Relaxed crystal structures

BeSiN2 (Pna21), relaxed in PBE:
{"group": "Pna2_1", "cell": {"a": 5.001, "b": 5.775, "c": 4.701}, "sites": [["Be", "4a", 0.0831, 0.6252, 0], ["Si", "4a", 0.0852, 0.1251, -0.0006], ["N", "4a", 0.0796, 0.1228, 0.3746], ["N", "4a", 0.0841, 0.6273, 0.3786]]}

LiSi2N3 (Cmc21), relaxed in PBE:
{"group": "Cmc2_1", "cell": {"a": 9.267, "b": 5.326, "c": 4.815}, "sites": [["Li", "4a", 0, 0.3414, 0], ["Si", "8b", 0.1657, 0.8367, 0.0103], ["N", "8b", 0.1978, 0.8603, 0.3721], ["N", "4a", 0, 0.2754, 0.4307]]}

SrBe2N2 (I4/mcm), relaxed in PBE:
{"group": "I4/mcm", "cell": {"a": 5.623, "c": 7.618}, "sites": [["Sr", "4a", 0, 0, 0.25], ["Be", "8h", 0.1272, 0.6272, 0], ["N", "8h", 0.3321, 0.8321, 0]]}

Be7SiN6 (Pm), relaxed in PBE:
{"group": "Pm", "cell": {"a": 4.967, "b": 2.871, "c": 7.388, "beta": 103.17}, "sites": [["N", "1a", 0, 0, 0], ["N", "1b", 0.4889, 0.5, -0.0161], ["Be", "1a", 0.6997, 0, 0.1069], ["Be", "1b", 0.2017, 0.5, 0.1027], ["N", "1a", 0.7798, 0, 0.3408], ["N", "1b", 0.2808, 0.5, 0.3354], ["Si", "1a", 0.135, 0, 0.4098], ["Be", "1b", 0.6406, 0.5, 0.4127], ["N", "1a", 0.215, 0, 0.6562], ["N", "1b", 0.7172, 0.5, 0.6631], ["Be", "1a", 0.866, 0, 0.6478], ["Be", "1b", 0.4026, 0.5, 0.6943], ["Be", "1a", 0.2846, 0, 0.8946], ["Be", "1b", 0.8067, 0.5, 0.8926]]}

Be4SiN4 (Cmcm), relaxed in PBE:
{"group": "Cmcm", "cell": {"a": 7.284, "b": 6.456, "c": 5.726}, "sites": [["Si", "4c", 0, 0.3503, 0.25], ["Be", "8e", 0.1568, 0, 0], ["Be", "8g", 0.3579, 0.239, 0.25], ["N", "8f", 0, 0.2063, -0.0107], ["N", "8g", 0.2144, 0.4821, 0.25]]}

Be4SiN4 (Pm), relaxed in PBE:
{"group": "Pm", "cell": {"a": 4.962, "b": 2.871, "c": 9.754, "beta": 99.74}, "sites": [["N", "1a", 0, 0, 0], ["N", "1b", 0.496, 0.5, 0.0023], ["Be", "1a", 0.3521, 0, 0.0854], ["Be", "1b", 0.8632, 0.5, 0.0758], ["N", "1a", 0.4221, 0, 0.268], ["N", "1b", 0.9212, 0.5, 0.2532], ["Si", "1a", 0.7766, 0, 0.3135], ["Be", "1b", 0.2683, 0.5, 0.3066], ["N", "1a", 0.8239, 0, 0.4951], ["N", "1b", 0.3283, 0.5, 0.5093], ["Be", "1a", 0.4768, 0, 0.4743], ["Be", "1b", -0.0054, 0.5, 0.5321], ["Be", "1a", 0.9006, 0, 0.7035], ["Si", "1b", 0.4028, 0.5, 0.6916], ["N", "1a", 0.5859, 0, 0.7507], ["N", "1b", 0.0786, 0.5, 0.736], ["Be", "1a", 0.6375, 0, 0.9288], ["Be", "1b", 0.1394, 0.5, 0.9186]]}

Be6Si3N8 (P-4m2), relaxed in PBE:
{"group": "P-4m2", "cell": {"a": 6.247, "c": 4.156}, "sites": [["Be", "1a", 0, 0, 0], ["Be", "1d", 0, 0, 0.5], ["Be", "4i", 0.2592, 0.2592, 0.5], ["Si", "1b", 0.5, 0.5, 0], ["Si", "2g", 0, 0.5, -0.2075], ["N", "4j", 0.221, 0, 0.2821], ["N", "4k", 0.283, 0.5, 0.7403]]}

Be6Si3N8 (P-4m2), relaxed in PBE:
{"group": "P-4m2", "cell": {"a": 5.731, "c": 4.086}, "sites": [["Be", "1a", 0, 0, 0], ["Be", "1d", 0, 0, 0.5], ["Be", "4i", 0.2598, 0.2598, 0.5], ["Si", "1b", 0.5, 0.5, 0], ["Si", "2g", 0, 0.5, -0.0176], ["N", "4j", 0.2452, 0, 0.2634], ["N", "4k", 0.2497, 0.5, 0.2417]]}

Be4SiN4 (P-43m), relaxed in PBE:
{"group": "P-43m", "cell": {"a": 4.05}, "sites": [["Si", "1a", 0, 0, 0], ["Be", "3c", 0, 0.5, 0.5], ["Be", "1b", 0.5, 0.5, 0.5], ["N", "4e", 0.2563, 0.2563, 0.2563]]}

BeSiN2 (P-4m2), relaxed in PBE:
{"group": "P-4m2", "cell": {"a": 2.886, "c": 4.048}, "sites": [["Si", "1a", 0, 0, 0], ["Be", "1c", 0.5, 0.5, 0.5], ["N", "2g", 0, 0.5, 0.2493]]}

SiB13N (R3m), relaxed in PBE:
{"group": "R3m", "cell": {"a": 5.92, "c": 12.439}, "sites": [["B", "9b", -0.1063, 0.1063, 0.11], ["B", "9b", 0.1043, -0.1043, -0.1214], ["B", "9b", 0.1621, -0.1621, 0.0171], ["B", "9b", -0.1519, 0.1519, -0.0302], ["N", "3a", 0, 0, 0.3561], ["B", "3a", 0, 0, 0.4644], ["Si", "3a", 0, 0, 0.6148]]}

BeSiN2 (I-42d), relaxed in PBE:
{"group": "I-42d", "cell": {"a": 4.074, "c": 8.168}, "sites": [["Be", "4a", 0, 0, 0], ["Si", "4b", 0, 0, 0.5], ["N", "8d", 0.2544, 0.25, 0.125]]}

Be4SiN4 (Pmma), relaxed in PBE:
{"group": "Pmma", "cell": {"a": 11.439, "b": 2.839, "c": 4.14}, "sites": [["Si", "2f", 0.25, 0.5, 0.6949], ["Be", "4i", 0.1331, 0, 0.2108], ["Be", "4j", -0.0158, 0.5, 0.251], ["N", "2a", 0, 0, 0], ["N", "4j", 0.1233, 0.5, 0.4559], ["N", "2e", 0.25, 0, -0.0538]]}
